Relaxed structures: Cmcm ZrSi(010) on Pnma NiSi(001)

6 cells of ZrSi(010) on 5 of NiSi(001), with [201] along [120]; the film is strained by +1.3% and −0.9% in the plane and +0.0% along its normal. The learned potential PET-MAD placed the film on the substrate, for up to three pairs of terminations. DFT then relaxed up to 6 Å on each side of the interface, with the rest of the substrate held and the rest of the film rigid, and the same atoms of each slab alone.

The strained slab of Cmcm ZrSi(010) alone (36 Si and 36 Zr atoms), relaxed in r2SCAN+rVV10:
72
Lattice="-6.657 5.109 0 -3.3285 -10.218 0 0 0 26.88" pbc="T T F"
Si -6.603 -5.678 6.806
Si -3.274 -3.975 6.806
Si -8.267 -2.272 6.806
Si -4.938 -0.569 6.806
Si -1.61 1.134 6.806
Si -6.603 2.837 6.806
Zr -4.106 -6.529 7.348
Zr -9.099 -4.826 7.348
Zr -5.77 -3.124 7.348
Zr -2.442 -1.42 7.348
Zr -7.435 0.283 7.348
Zr -4.106 1.986 7.348
Zr -6.602 -5.677 9.542
Zr -3.274 -3.974 9.542
Zr -8.266 -2.271 9.542
Zr -4.938 -0.569 9.542
Zr -1.609 1.135 9.542
Zr -6.602 2.837 9.542
Si -4.106 -6.529 10.137
Si -9.098 -4.826 10.137
Si -5.77 -3.123 10.137
Si -2.441 -1.42 10.137
Si -7.434 0.283 10.137
Si -4.106 1.986 10.137
Si -5.77 -7.38 11.729
Si -2.442 -5.677 11.729
Si -7.434 -3.974 11.729
Si -4.106 -2.271 11.729
Si -0.777 -0.568 11.729
Si -5.77 1.135 11.729
Zr -3.273 -8.232 12.398
Zr -4.938 -4.826 12.398
Zr -1.609 -3.123 12.398
Zr -6.602 -1.42 12.398
Zr -3.273 0.283 12.398
Zr -4.938 3.689 12.398
Zr -5.771 -7.38 14.477
Zr -2.442 -5.677 14.477
Zr -7.435 -3.974 14.477
Zr -4.106 -2.271 14.477
Zr -0.778 -0.568 14.477
Zr -5.771 1.135 14.477
Si -3.274 -8.232 15.146
Si -4.938 -4.826 15.146
Si -1.61 -3.123 15.146
Si -6.603 -1.42 15.146
Si -3.274 0.283 15.146
Si -4.938 3.689 15.146
Si -6.603 -5.677 16.709
Si -3.275 -3.974 16.709
Si -8.268 -2.271 16.709
Si -4.939 -0.568 16.709
Si -1.611 1.135 16.709
Si -6.603 2.838 16.709
Zr -4.108 -6.532 17.308
Zr -9.101 -4.829 17.308
Zr -5.772 -3.126 17.308
Zr -2.444 -1.423 17.308
Zr -7.437 0.28 17.308
Zr -4.108 1.983 17.308
Zr -6.607 -5.683 19.495
Zr -3.279 -3.981 19.495
Zr -8.272 -2.278 19.495
Zr -4.943 -0.575 19.495
Zr -1.615 1.128 19.495
Zr -6.607 2.831 19.495
Si -4.112 -6.536 20.007
Si -9.105 -4.833 20.007
Si -5.776 -3.13 20.007
Si -2.448 -1.427 20.007
Si -7.441 0.276 20.007
Si -4.112 1.979 20.007
